Relaxed structures from a DFT study of CH4 adsorbed on α-quartz SiO2(0001) with 9.7 geminal silanols per nm²

They can include metastable forms and reference structures, such as a clean host or a free molecule. Learned potentials proposed many of the starting structures, and made any amorphous part.

A slab (CH32O84Si35), relaxed in r2SCAN+rVV10 with the first 56 atoms held:
152
Lattice="12.8783 0 0 -6.4392 11.153 0 0 0 26" pbc="T T F"
O 4.898 0.035 5
H 0.004 0.703 5.009
O 0.299 1.628 5
H 8.283 2.296 5.009
O 8.578 3.221 5
H 3.683 3.89 5.009
O 3.978 4.815 5
H -0.916 5.483 5.009
O -0.621 6.408 5
H 7.363 7.076 5.009
O 7.658 8.001 5
H 2.764 8.669 5.009
O 3.058 9.595 5
H -1.836 10.263 5.009
H 6.634 0.006 5.192
H 2.035 1.599 5.192
H 10.314 3.192 5.192
H 5.714 4.786 5.192
H 1.115 6.379 5.192
H -3.485 7.972 5.192
H 4.794 9.565 5.192
O 7.541 0.274 5.441
O 2.942 1.867 5.441
O -1.658 3.46 5.441
O 6.621 5.053 5.441
O 2.022 6.647 5.441
O -2.578 8.24 5.441
O 5.701 9.833 5.441
Si 4.106 0.968 6.098
Si -0.493 2.562 6.098
Si 7.786 4.155 6.098
Si 3.187 5.748 6.098
Si -1.413 7.341 6.098
Si 6.866 8.935 6.098
Si 2.267 10.528 6.098
O 9.677 0.513 6.697
O 5.077 2.107 6.697
O 0.478 3.7 6.697
O 8.757 5.293 6.697
O 4.157 6.887 6.697
O -0.442 8.48 6.697
O -5.042 10.073 6.697
O -0.869 1.538 7.291
O 7.41 3.131 7.291
O 2.81 4.724 7.291
O -1.789 6.317 7.291
O 6.49 7.911 7.291
O 1.891 9.504 7.291
O -2.709 11.097 7.291
Si 10.744 0.739 7.89
Si 6.144 2.333 7.89
Si 1.545 3.926 7.89
Si -3.054 5.519 7.89
Si 5.224 7.113 7.89
Si 0.625 8.706 7.89
Si -3.974 10.299 7.89
O 6.617 0.913 8.484
O 2.018 2.506 8.485
O 10.299 4.099 8.484
O 5.696 5.692 8.484
O 1.098 7.287 8.486
O -3.502 8.879 8.485
O 4.777 10.472 8.483
O 10.067 1.574 9.096
O 5.467 3.167 9.096
O 0.866 4.762 9.095
O 9.146 6.354 9.095
O 4.544 7.947 9.095
O -0.053 9.541 9.095
O -4.651 11.134 9.096
Si 1.75 1.475 9.7
Si 10.029 3.068 9.698
Si 5.428 4.662 9.699
Si 0.829 6.256 9.701
Si -3.772 7.848 9.699
Si 4.505 9.441 9.697
Si -0.092 11.035 9.699
O 4.896 0.091 10.375
O 0.298 1.683 10.377
O 8.577 3.277 10.373
O 3.977 4.868 10.377
O -0.621 6.467 10.38
O 7.653 8.055 10.374
O 3.054 9.65 10.373
O 7.49 0.12 10.818
O 2.893 1.714 10.818
O -1.706 3.306 10.817
O 6.572 4.901 10.815
O 1.973 6.492 10.818
O -2.629 8.086 10.818
O 5.648 9.678 10.816
Si 4.189 1.03 11.486
Si -0.409 2.625 11.485
Si 7.871 4.221 11.481
Si 3.27 5.811 11.486
Si -1.331 7.409 11.488
Si 6.947 8.999 11.481
Si 2.349 10.593 11.483
O 9.859 0.535 11.986
O 5.26 2.123 11.995
O 0.662 3.719 11.99
O 8.942 5.316 11.983
O 4.341 6.905 11.989
O -0.266 8.507 11.994
O -4.863 10.096 11.98
O 3.736 0.198 12.795
O -0.86 1.798 12.799
O 7.422 3.395 12.795
O 2.821 4.983 12.8
O -1.781 6.58 12.801
O 6.499 8.173 12.797
O 1.902 9.764 12.797
Si 10.768 0.891 13.281
Si 6.176 2.487 13.283
Si 1.572 4.076 13.285
Si -3.03 5.67 13.281
Si 5.251 7.265 13.283
Si 0.651 8.861 13.285
Si -3.955 10.447 13.279
O 6.925 1.24 13.992
O 2.312 2.826 13.998
O -2.288 4.42 13.99
O 5.994 6.017 13.995
O 1.39 7.608 13.992
O -3.22 9.191 13.984
O 5.069 10.794 13.992
H 6.512 0.377 14.199
H 1.901 1.96 14.19
H 10.181 3.552 14.18
H 5.587 5.147 14.183
H 0.98 6.741 14.182
H -3.632 8.323 14.17
H 4.66 9.926 14.181
O 1.556 0.19 14.286
H 8.889 1.594 14.278
O 9.843 1.789 14.289
H 4.303 3.189 14.296
O 5.256 3.389 14.291
H -0.308 4.778 14.283
O 0.646 4.973 14.292
H 7.966 6.365 14.28
O 8.92 6.562 14.29
H 3.371 7.965 14.282
O 4.325 8.162 14.29
H -1.217 9.579 14.305
O -0.261 9.763 14.3
H -5.837 11.148 14.272
H 4.261 0.845 15.358
C 4.29 0.519 16.396
H -2.542 10.659 16.465
H 5.317 0.545 16.753
H 3.675 1.188 16.995

A slab (CH32O84Si35), relaxed in r2SCAN+rVV10 with the first 56 atoms held:
152
Lattice="12.8783 0 0 -6.4392 11.153 0 0 0 26" pbc="T T F"
O 4.898 0.035 5
H 0.004 0.703 5.009
O 0.299 1.628 5
H 8.283 2.296 5.009
O 8.578 3.221 5
H 3.683 3.89 5.009
O 3.978 4.815 5
H -0.916 5.483 5.009
O -0.621 6.408 5
H 7.363 7.076 5.009
O 7.658 8.001 5
H 2.764 8.669 5.009
O 3.058 9.595 5
H -1.836 10.263 5.009
H 6.634 0.006 5.192
H 2.035 1.599 5.192
H 10.314 3.192 5.192
H 5.714 4.786 5.192
H 1.115 6.379 5.192
H -3.485 7.972 5.192
H 4.794 9.565 5.192
O 7.541 0.274 5.441
O 2.942 1.867 5.441
O -1.658 3.46 5.441
O 6.621 5.053 5.441
O 2.022 6.647 5.441
O -2.578 8.24 5.441
O 5.701 9.833 5.441
Si 4.106 0.968 6.098
Si -0.493 2.562 6.098
Si 7.786 4.155 6.098
Si 3.187 5.748 6.098
Si -1.413 7.341 6.098
Si 6.866 8.935 6.098
Si 2.267 10.528 6.098
O 9.677 0.513 6.697
O 5.077 2.107 6.697
O 0.478 3.7 6.697
O 8.757 5.293 6.697
O 4.157 6.887 6.697
O -0.442 8.48 6.697
O -5.042 10.073 6.697
O -0.869 1.538 7.291
O 7.41 3.131 7.291
O 2.81 4.724 7.291
O -1.789 6.317 7.291
O 6.49 7.911 7.291
O 1.891 9.504 7.291
O -2.709 11.097 7.291
Si 10.744 0.739 7.89
Si 6.144 2.333 7.89
Si 1.545 3.926 7.89
Si -3.054 5.519 7.89
Si 5.224 7.113 7.89
Si 0.625 8.706 7.89
Si -3.974 10.299 7.89
O 6.616 0.913 8.485
O 2.017 2.505 8.483
O 10.297 4.099 8.484
O 5.697 5.693 8.485
O 1.099 7.286 8.484
O -3.503 8.879 8.484
O 4.778 10.473 8.486
O 10.065 1.575 9.095
O 5.468 3.169 9.096
O 0.868 4.761 9.096
O 9.147 6.353 9.096
O 4.546 7.948 9.095
O -0.053 9.54 9.096
O -4.654 11.133 9.095
Si 1.746 1.475 9.697
Si 10.028 3.069 9.699
Si 5.43 4.663 9.7
Si 0.831 6.256 9.698
Si -3.771 7.848 9.699
Si 4.508 9.442 9.701
Si -0.092 11.035 9.699
O 4.894 0.087 10.374
O 0.295 1.683 10.374
O 8.577 3.279 10.377
O 3.978 4.869 10.378
O -0.621 6.465 10.374
O 7.656 8.054 10.377
O 3.058 9.652 10.38
O 7.49 0.12 10.818
O 2.889 1.712 10.816
O -1.708 3.307 10.818
O 6.574 4.902 10.817
O 1.974 6.493 10.817
O -2.627 8.087 10.816
O 5.653 9.677 10.819
Si 4.187 1.032 11.482
Si -0.41 2.626 11.484
Si 7.869 4.219 11.487
Si 3.271 5.812 11.486
Si -1.327 7.409 11.482
Si 6.95 8.996 11.487
Si 2.349 10.595 11.487
O 9.855 0.54 11.992
O 5.258 2.127 11.981
O 0.661 3.721 11.986
O 8.939 5.311 11.999
O 4.341 6.906 11.991
O -0.259 8.505 11.985
O -4.858 10.091 11.99
O 3.738 0.208 12.798
O -0.858 1.798 12.797
O 7.414 3.387 12.795
O 2.819 4.986 12.799
O -1.776 6.581 12.796
O 6.501 8.169 12.801
O 1.898 9.768 12.801
Si 10.77 0.894 13.284
Si 6.162 2.482 13.28
Si 1.569 4.079 13.282
Si -3.023 5.676 13.286
Si 5.251 7.263 13.286
Si 0.649 8.86 13.282
Si -3.949 10.453 13.283
O 6.901 1.231 13.992
O 2.309 2.829 13.993
O -2.276 4.429 13.998
O 5.989 6.013 14
O 1.389 7.608 13.992
O -3.205 9.207 13.998
O 5.071 10.794 13.992
H 6.49 0.364 14.181
H 1.9 1.961 14.182
H 10.189 3.568 14.207
H 5.576 5.146 14.188
H 0.98 6.74 14.18
H -3.611 8.336 14.184
H 4.661 9.927 14.181
H 0.61 0.002 14.282
O 1.564 0.198 14.289
H 8.899 1.607 14.297
O 9.854 1.793 14.299
H 4.279 3.184 14.27
O 5.233 3.379 14.283
H -0.311 4.78 14.281
O 0.643 4.976 14.289
H 7.988 6.373 14.311
O 8.938 6.582 14.293
H 3.372 7.967 14.284
O 4.326 8.162 14.292
H -1.233 9.557 14.282
O -0.279 9.753 14.291
H 7.845 3.947 15.36
C 8.086 3.872 16.42
H 8.927 4.525 16.644
H 8.346 2.844 16.659
H 7.217 4.175 17

A slab (CH32O84Si35), relaxed in r2SCAN+rVV10 with the first 56 atoms held:
152
Lattice="12.8783 0 0 -6.4392 11.153 0 0 0 26" pbc="T T F"
O 4.898 0.035 5
H 0.004 0.703 5.009
O 0.299 1.628 5
H 8.283 2.296 5.009
O 8.578 3.221 5
H 3.683 3.89 5.009
O 3.978 4.815 5
H -0.916 5.483 5.009
O -0.621 6.408 5
H 7.363 7.076 5.009
O 7.658 8.001 5
H 2.764 8.669 5.009
O 3.058 9.595 5
H -1.836 10.263 5.009
H 6.634 0.006 5.192
H 2.035 1.599 5.192
H 10.314 3.192 5.192
H 5.714 4.786 5.192
H 1.115 6.379 5.192
H -3.485 7.972 5.192
H 4.794 9.565 5.192
O 7.541 0.274 5.441
O 2.942 1.867 5.441
O -1.658 3.46 5.441
O 6.621 5.053 5.441
O 2.022 6.647 5.441
O -2.578 8.24 5.441
O 5.701 9.833 5.441
Si 4.106 0.968 6.098
Si -0.493 2.562 6.098
Si 7.786 4.155 6.098
Si 3.187 5.748 6.098
Si -1.413 7.341 6.098
Si 6.866 8.935 6.098
Si 2.267 10.528 6.098
O 9.677 0.513 6.697
O 5.077 2.107 6.697
O 0.478 3.7 6.697
O 8.757 5.293 6.697
O 4.157 6.887 6.697
O -0.442 8.48 6.697
O -5.042 10.073 6.697
O -0.869 1.538 7.291
O 7.41 3.131 7.291
O 2.81 4.724 7.291
O -1.789 6.317 7.291
O 6.49 7.911 7.291
O 1.891 9.504 7.291
O -2.709 11.097 7.291
Si 10.744 0.739 7.89
Si 6.144 2.333 7.89
Si 1.545 3.926 7.89
Si -3.054 5.519 7.89
Si 5.224 7.113 7.89
Si 0.625 8.706 7.89
Si -3.974 10.299 7.89
O 6.616 0.914 8.487
O 2.016 2.506 8.485
O 10.296 4.098 8.483
O 5.697 5.693 8.484
O 1.097 7.286 8.485
O -3.5 8.879 8.483
O 4.777 10.472 8.485
O 10.065 1.573 9.095
O 5.466 3.168 9.095
O 0.868 4.761 9.096
O 9.147 6.354 9.096
O 4.547 7.947 9.096
O -0.053 9.542 9.095
O -4.652 11.133 9.096
Si 1.748 1.474 9.699
Si 10.026 3.068 9.698
Si 5.428 4.663 9.699
Si 0.83 6.255 9.7
Si -3.768 7.849 9.698
Si 4.508 9.442 9.7
Si -0.091 11.035 9.701
O 4.898 0.092 10.38
O 0.295 1.68 10.375
O 8.575 3.277 10.375
O 3.977 4.872 10.377
O -0.621 6.462 10.379
O 7.658 8.058 10.375
O 3.057 9.649 10.378
O 7.492 0.118 10.819
O 2.891 1.713 10.818
O -1.709 3.305 10.816
O 6.571 4.9 10.817
O 1.974 6.495 10.817
O -2.625 8.087 10.816
O 5.653 9.68 10.817
Si 4.189 1.035 11.487
Si -0.411 2.625 11.482
Si 7.869 4.22 11.484
Si 3.269 5.812 11.487
Si -1.329 7.406 11.486
Si 6.952 9.001 11.483
Si 2.351 10.591 11.487
O 9.86 0.533 11.99
O 5.256 2.132 11.992
O 0.66 3.719 11.982
O 8.938 5.316 11.987
O 4.339 6.904 11.998
O -0.258 8.499 11.991
O -4.857 10.097 11.986
O 3.738 0.208 12.802
O -0.861 1.801 12.799
O 7.42 3.392 12.798
O 2.814 4.981 12.796
O -1.782 6.58 12.8
O 6.503 8.173 12.796
O 1.901 9.763 12.801
Si 10.769 0.894 13.284
Si 6.171 2.487 13.284
Si 1.563 4.076 13.282
Si -3.032 5.673 13.283
Si 5.255 7.269 13.286
Si 0.652 8.857 13.286
Si -3.95 10.453 13.283
O 6.911 1.234 13.992
O 2.301 2.828 13.998
O -2.291 4.423 13.994
O 5.999 6.022 14
O 1.39 7.607 14.001
O -3.21 9.202 13.993
O 5.073 10.8 13.999
H 6.502 0.366 14.181
H 1.892 1.96 14.185
H 10.178 3.554 14.182
H 5.586 5.16 14.203
H 0.979 6.74 14.191
H -3.619 8.335 14.182
H 4.667 9.929 14.182
O 1.561 0.194 14.291
H 8.889 1.595 14.282
O 9.843 1.792 14.29
H 4.301 3.196 14.306
O 5.256 3.386 14.298
H -0.324 4.779 14.266
O 0.631 4.974 14.282
H 7.968 6.375 14.283
O 8.922 6.57 14.29
H 3.385 7.971 14.305
O 4.336 8.179 14.289
H -1.228 9.561 14.284
O -0.274 9.756 14.292
H -5.832 11.151 14.282
H 3.311 5.57 15.34
C 3.446 5.494 16.418
H 4.339 4.91 16.63
H 3.556 6.493 16.833
H 2.575 5.007 16.85

A slab (CH32O84Si35), relaxed in r2SCAN+rVV10 with the first 56 atoms held:
152
Lattice="12.8783 0 0 -6.4392 11.153 0 0 0 26" pbc="T T F"
O 4.898 0.035 5
H 0.004 0.703 5.009
O 0.299 1.628 5
H 8.283 2.296 5.009
O 8.578 3.221 5
H 3.683 3.89 5.009
O 3.978 4.815 5
H -0.916 5.483 5.009
O -0.621 6.408 5
H 7.363 7.076 5.009
O 7.658 8.001 5
H 2.764 8.669 5.009
O 3.058 9.595 5
H -1.836 10.263 5.009
H 6.634 0.006 5.192
H 2.035 1.599 5.192
H 10.314 3.192 5.192
H 5.714 4.786 5.192
H 1.115 6.379 5.192
H -3.485 7.972 5.192
H 4.794 9.565 5.192
O 7.541 0.274 5.441
O 2.942 1.867 5.441
O -1.658 3.46 5.441
O 6.621 5.053 5.441
O 2.022 6.647 5.441
O -2.578 8.24 5.441
O 5.701 9.833 5.441
Si 4.106 0.968 6.098
Si -0.493 2.562 6.098
Si 7.786 4.155 6.098
Si 3.187 5.748 6.098
Si -1.413 7.341 6.098
Si 6.866 8.935 6.098
Si 2.267 10.528 6.098
O 9.677 0.513 6.697
O 5.077 2.107 6.697
O 0.478 3.7 6.697
O 8.757 5.293 6.697
O 4.157 6.887 6.697
O -0.442 8.48 6.697
O -5.042 10.073 6.697
O -0.869 1.538 7.291
O 7.41 3.131 7.291
O 2.81 4.724 7.291
O -1.789 6.317 7.291
O 6.49 7.911 7.291
O 1.891 9.504 7.291
O -2.709 11.097 7.291
Si 10.744 0.739 7.89
Si 6.144 2.333 7.89
Si 1.545 3.926 7.89
Si -3.054 5.519 7.89
Si 5.224 7.113 7.89
Si 0.625 8.706 7.89
Si -3.974 10.299 7.89
O 6.617 0.914 8.487
O 2.017 2.506 8.485
O 10.296 4.098 8.484
O 5.698 5.693 8.484
O 1.097 7.286 8.486
O -3.5 8.879 8.484
O 4.777 10.472 8.484
O 10.064 1.573 9.095
O 5.466 3.168 9.095
O 0.868 4.761 9.096
O 9.147 6.354 9.096
O 4.547 7.947 9.096
O -0.054 9.542 9.095
O -4.652 11.133 9.095
Si 1.747 1.474 9.699
Si 10.024 3.067 9.698
Si 5.428 4.663 9.698
Si 0.829 6.255 9.7
Si -3.769 7.848 9.698
Si 4.508 9.441 9.699
Si -0.092 11.035 9.701
O 4.897 0.093 10.38
O 0.294 1.68 10.374
O 8.573 3.276 10.374
O 3.976 4.873 10.375
O -0.623 6.462 10.377
O 7.657 8.057 10.374
O 3.056 9.648 10.377
O 7.492 0.117 10.819
O 2.889 1.712 10.819
O -1.712 3.304 10.817
O 6.57 4.9 10.818
O 1.973 6.495 10.818
O -2.626 8.086 10.817
O 5.652 9.68 10.816
Si 4.188 1.035 11.488
Si -0.413 2.624 11.482
Si 7.868 4.218 11.484
Si 3.269 5.811 11.486
Si -1.329 7.404 11.486
Si 6.951 9.001 11.482
Si 2.35 10.589 11.487
O 9.859 0.531 11.99
O 5.253 2.133 11.994
O 0.656 3.72 11.982
O 8.938 5.313 11.986
O 4.337 6.903 11.999
O -0.258 8.497 11.991
O -4.858 10.096 11.985
O 3.738 0.206 12.801
O -0.861 1.798 12.798
O 7.419 3.39 12.798
O 2.814 4.976 12.793
O -1.782 6.577 12.799
O 6.502 8.174 12.796
O 1.901 9.761 12.8
Si 10.769 0.891 13.284
Si 6.169 2.487 13.286
Si 1.563 4.074 13.28
Si -3.032 5.671 13.282
Si 5.256 7.266 13.286
Si 0.652 8.854 13.286
Si -3.951 10.45 13.282
O 6.909 1.234 13.993
O 2.299 2.822 13.992
O -2.291 4.421 13.993
O 6.005 6.018 13.993
O 1.391 7.605 14.001
O -3.21 9.199 13.991
O 5.072 10.796 13.997
H 6.5 0.366 14.181
H 1.889 1.954 14.178
H 10.178 3.552 14.182
H 5.592 5.156 14.2
H 0.981 6.738 14.19
H -3.62 8.332 14.181
H 4.666 9.926 14.184
O 1.56 0.19 14.291
H 8.89 1.593 14.283
O 9.843 1.789 14.291
H 4.301 3.199 14.307
O 5.256 3.387 14.301
H -0.319 4.779 14.27
O 0.635 4.973 14.284
H 7.967 6.372 14.279
O 8.921 6.568 14.289
H 3.387 7.965 14.308
O 4.338 8.169 14.296
H -1.227 9.558 14.284
O -0.274 9.754 14.292
H -5.833 11.147 14.282
H 3.317 5.577 15.295
C 3.38 5.41 16.369
H 3.033 4.404 16.595
H 4.412 5.528 16.692
H 2.748 6.136 16.876
